Relaxed point defects in C (R-3m)

Each is one defect in a periodic cell, named by the atoms that it adds and removes. Nearby atoms may have rearranged, and its site needn't be the most stable one. Unless it was free, the lattice is the bulk crystal's, which may come from another functional.

Mo in place of one C atom (C59Mo, charge +2), relaxed in r2SCAN+rVV10:
60
Lattice="-4.5752 -7.9244 0 -9.1504 0 0 -4.5752 -2.6415 -8.1698" pbc="T T T"
C -9.896 -6.502 -7.295
C -8.427 -6.497 -7.26
C -10.588 -5.268 -7.252
C -7.733 -5.277 -7.226
C -9.864 -4.019 -7.236
C -8.461 -4.027 -7.221
C -10.346 -7.577 -6.453
C -11.768 -5.125 -6.451
C -7.981 -7.583 -6.448
C -6.58 -5.137 -6.395
C -10.581 -3.085 -6.435
C -7.763 -3.108 -6.397
C -9.163 -8.271 -5.935
C -11.782 -3.756 -5.923
C -6.593 -3.786 -5.842
C -11.501 -7.434 -5.704
C -6.832 -7.442 -5.669
C -12.212 -6.2 -5.7
C -9.883 -2.166 -5.664
C -6.133 -6.221 -5.642
C -8.467 -2.185 -5.643
C -9.166 -8.837 -4.702
C -12.241 -3.488 -4.679
C -6.14 -3.529 -4.581
C -11.689 -8.158 -4.409
C -6.64 -8.177 -4.375
C -12.944 -6.026 -4.395
C -5.394 -6.031 -4.351
C -10.413 -1.621 -4.375
C -7.927 -1.633 -4.367
C -10.406 -8.9 -3.869
C -12.938 -4.521 -3.864
C -7.931 -8.936 -3.841
C -5.355 -4.535 -3.84
C -11.7 -2.377 -3.824
C -6.638 -2.359 -3.783
C -12.24 -7.049 -3.56
C -6.072 -7.083 -3.495
C -9.163 -1.721 -3.531
C -9.886 -8.366 -2.578
C -8.472 -8.408 -2.549
C -12.31 -4.308 -2.462
C -11.504 -3.103 -2.52
C -6.721 -2.94 -2.399
C -11.788 -6.789 -2.305
C -9.155 -2.33 -2.312
C -6.532 -6.868 -2.232
C -10.6 -7.479 -1.786
C -7.771 -7.518 -1.765
C -11.778 -5.441 -1.763
C -10.337 -3.014 -1.801
C -7.976 -3.001 -1.79
Mo -5.245 -4.082 -1.732
C -6.451 -5.575 -1.569
C -9.889 -6.559 -0.981
C -8.486 -6.571 -0.973
C -10.598 -5.308 -0.982
C -7.741 -5.348 -0.952
C -9.869 -4.11 -1.006
C -8.432 -4.112 -0.987

Mo in place of one C atom (C59Mo), loosely relaxed in r2SCAN+rVV10:
60
Lattice="-4.5752 -7.9244 0 -9.1504 0 0 -4.5752 -2.6415 -8.1698" pbc="T T T"
C -9.882 -6.519 -7.304
C -10.579 -5.28 -7.273
C -8.417 -6.503 -7.243
C -7.723 -5.283 -7.213
C -9.852 -4.026 -7.232
C -8.453 -4.03 -7.211
C -11.752 -5.134 -6.455
C -10.334 -7.581 -6.442
C -7.971 -7.584 -6.433
C -6.572 -5.142 -6.39
C -10.568 -3.09 -6.434
C -7.761 -3.109 -6.387
C -9.152 -8.282 -5.92
C -11.763 -3.764 -5.915
C -6.589 -3.787 -5.831
C -11.482 -7.433 -5.695
C -6.827 -7.437 -5.655
C -12.198 -6.202 -5.695
C -9.872 -2.161 -5.665
C -6.123 -6.22 -5.638
C -8.464 -2.174 -5.645
C -9.157 -8.85 -4.695
C -12.233 -3.487 -4.675
C -6.139 -3.537 -4.574
C -11.677 -8.16 -4.401
C -6.633 -8.168 -4.361
C -12.936 -6.026 -4.389
C -10.402 -1.614 -4.37
C -7.926 -1.626 -4.363
C -5.382 -6.027 -4.346
C -10.394 -8.911 -3.856
C -12.939 -4.512 -3.852
C -7.92 -8.934 -3.83
C -5.35 -4.537 -3.826
C -11.688 -2.374 -3.82
C -6.642 -2.364 -3.778
C -12.226 -7.05 -3.553
C -6.068 -7.067 -3.48
C -9.16 -1.695 -3.517
C -9.87 -8.388 -2.56
C -8.463 -8.403 -2.539
C -12.287 -4.306 -2.459
C -11.485 -3.105 -2.522
C -6.724 -2.921 -2.388
C -11.769 -6.79 -2.308
C -9.144 -2.319 -2.322
C -6.536 -6.834 -2.225
C -10.58 -7.479 -1.789
C -7.759 -7.505 -1.755
C -11.759 -5.435 -1.765
C -10.318 -3.014 -1.813
C -7.957 -2.971 -1.767
Mo -5.208 -4.037 -1.734
C -6.429 -5.548 -1.522
C -9.869 -6.557 -0.988
C -8.473 -6.557 -0.977
C -10.579 -5.301 -0.994
C -9.844 -4.107 -1.017
C -8.408 -4.099 -0.982
C -7.704 -5.335 -0.898

Mo in place of one C atom (C59Mo, charge -2), relaxed in r2SCAN+rVV10:
60
Lattice="-4.5752 -7.9244 0 -9.1504 0 0 -4.5752 -2.6415 -8.1698" pbc="T T T"
C -9.896 -6.552 -7.368
C -8.426 -6.506 -7.255
C -10.583 -5.288 -7.309
C -7.731 -5.286 -7.22
C -9.848 -4.037 -7.246
C -8.451 -4.036 -7.222
C -10.342 -7.6 -6.468
C -11.752 -5.137 -6.492
C -10.572 -3.09 -6.463
C -7.988 -7.576 -6.426
C -6.585 -5.132 -6.377
C -7.756 -3.112 -6.389
C -11.766 -3.77 -5.961
C -9.169 -8.277 -5.92
C -6.606 -3.787 -5.811
C -11.482 -7.424 -5.703
C -12.217 -6.215 -5.727
C -9.876 -2.156 -5.684
C -6.844 -7.425 -5.646
C -6.137 -6.208 -5.627
C -8.47 -2.182 -5.646
C -9.17 -8.876 -4.703
C -12.228 -3.496 -4.708
C -6.125 -3.521 -4.556
C -11.691 -8.154 -4.411
C -6.646 -8.16 -4.356
C -12.944 -6.025 -4.413
C -10.409 -1.603 -4.384
C -7.932 -1.622 -4.368
C -5.389 -6.011 -4.345
C -10.409 -8.912 -3.857
C -12.915 -4.519 -3.884
C -7.933 -8.93 -3.832
C -5.335 -4.517 -3.821
C -11.688 -2.383 -3.845
C -6.644 -2.352 -3.756
C -12.278 -7.063 -3.559
C -6.075 -7.05 -3.47
C -9.173 -1.66 -3.521
C -9.886 -8.362 -2.574
C -11.501 -3.12 -2.557
C -8.481 -8.383 -2.547
C -12.364 -4.293 -2.482
C -11.799 -6.771 -2.321
C -6.734 -2.896 -2.349
C -9.17 -2.325 -2.345
C -6.562 -6.798 -2.221
C -10.611 -7.455 -1.806
C -7.782 -7.481 -1.756
C -10.348 -3.02 -1.836
C -7.994 -2.962 -1.764
C -11.832 -5.431 -1.745
Mo -5.221 -4.003 -1.665
C -6.461 -5.512 -1.495
C -9.905 -6.528 -1.004
C -8.51 -6.529 -0.989
C -10.627 -5.281 -0.997
C -9.89 -4.091 -0.995
C -8.452 -4.077 -0.967
C -7.742 -5.312 -0.883

Mo in place of one C atom (C59Mo, charge -1, atomic moments summing to 1 μB), loosely relaxed in r2SCAN+rVV10:
60
Lattice="-4.5752 -7.9244 0 -9.1504 0 0 -4.5752 -2.6415 -8.1698" pbc="T T T"
C -9.852 -6.528 -7.304
C -10.549 -5.283 -7.29
C -8.391 -6.506 -7.229
C -7.697 -5.286 -7.202
C -9.821 -4.031 -7.239
C -8.423 -4.034 -7.204
C -11.725 -5.137 -6.475
C -10.548 -3.087 -6.455
C -10.311 -7.588 -6.445
C -7.949 -7.585 -6.417
C -6.556 -5.139 -6.363
C -7.735 -3.111 -6.375
C -9.135 -8.285 -5.912
C -11.741 -3.765 -5.947
C -6.576 -3.786 -5.803
C -11.464 -7.437 -5.702
C -12.18 -6.208 -5.714
C -9.855 -2.16 -5.67
C -6.813 -7.432 -5.633
C -6.107 -6.216 -5.614
C -8.451 -2.18 -5.636
C -9.148 -8.857 -4.689
C -12.208 -3.495 -4.701
C -6.123 -3.536 -4.54
C -11.67 -8.163 -4.407
C -12.916 -6.026 -4.409
C -10.392 -1.611 -4.372
C -7.918 -1.628 -4.355
C -6.621 -8.166 -4.344
C -5.365 -6.022 -4.331
C -10.389 -8.912 -3.853
C -12.899 -4.521 -3.885
C -7.913 -8.933 -3.822
C -5.315 -4.527 -3.81
C -11.678 -2.381 -3.834
C -6.637 -2.361 -3.749
C -12.232 -7.056 -3.563
C -6.05 -7.062 -3.459
C -9.158 -1.679 -3.509
C -9.87 -8.376 -2.561
C -8.465 -8.394 -2.535
C -12.321 -4.31 -2.486
C -11.496 -3.115 -2.539
C -11.773 -6.783 -2.318
C -6.731 -2.896 -2.341
C -9.16 -2.32 -2.323
C -6.547 -6.815 -2.213
C -10.591 -7.468 -1.792
C -11.787 -5.434 -1.762
C -10.338 -3.016 -1.818
C -7.767 -7.491 -1.746
Mo -5.227 -4.018 -1.684
C -7.982 -2.958 -1.745
C -6.455 -5.532 -1.495
C -9.887 -6.543 -0.99
C -8.493 -6.543 -0.972
C -10.604 -5.29 -0.989
C -9.871 -4.097 -0.999
C -8.432 -4.082 -0.96
C -7.729 -5.321 -0.878

Mo in place of one C atom (C59Mo, charge +1, atomic moments summing to 0.9 μB), relaxed in r2SCAN+rVV10:
60
Lattice="-4.5752 -7.9244 0 -9.1504 0 0 -4.5752 -2.6415 -8.1698" pbc="T T T"
C -9.889 -6.496 -7.277
C -8.42 -6.495 -7.249
C -10.582 -5.266 -7.244
C -7.726 -5.274 -7.214
C -9.858 -4.013 -7.234
C -8.457 -4.024 -7.212
C -10.34 -7.576 -6.442
C -7.974 -7.582 -6.441
C -11.761 -5.125 -6.448
C -6.573 -5.133 -6.392
C -10.576 -3.079 -6.436
C -7.761 -3.104 -6.387
C -9.156 -8.282 -5.93
C -11.774 -3.752 -5.921
C -6.588 -3.781 -5.832
C -11.492 -7.433 -5.699
C -6.829 -7.437 -5.662
C -12.203 -6.2 -5.696
C -9.878 -2.158 -5.663
C -6.132 -6.214 -5.637
C -8.469 -2.178 -5.64
C -9.162 -8.85 -4.704
C -12.234 -3.484 -4.679
C -6.137 -3.529 -4.575
C -11.686 -8.161 -4.405
C -6.637 -8.172 -4.369
C -12.939 -6.028 -4.394
C -10.408 -1.616 -4.369
C -7.929 -1.631 -4.361
C -5.389 -6.023 -4.345
C -10.401 -8.907 -3.864
C -12.931 -4.52 -3.867
C -7.927 -8.935 -3.837
C -5.343 -4.529 -3.833
C -11.696 -2.374 -3.819
C -6.644 -2.363 -3.779
C -12.233 -7.052 -3.557
C -6.074 -7.072 -3.49
C -9.163 -1.708 -3.517
C -9.879 -8.376 -2.573
C -8.471 -8.405 -2.548
C -12.298 -4.316 -2.466
C -11.5 -3.105 -2.519
C -6.736 -2.933 -2.396
C -11.78 -6.795 -2.308
C -9.155 -2.318 -2.313
C -6.541 -6.848 -2.235
C -10.59 -7.484 -1.789
C -7.77 -7.51 -1.762
C -11.77 -5.442 -1.767
C -10.331 -3.017 -1.807
C -7.963 -2.979 -1.77
Mo -5.225 -4.059 -1.709
C -6.447 -5.565 -1.547
C -9.878 -6.562 -0.984
C -8.481 -6.571 -0.972
C -10.588 -5.309 -0.991
C -9.857 -4.113 -1.012
C -8.418 -4.108 -0.981
C -7.72 -5.34 -0.922
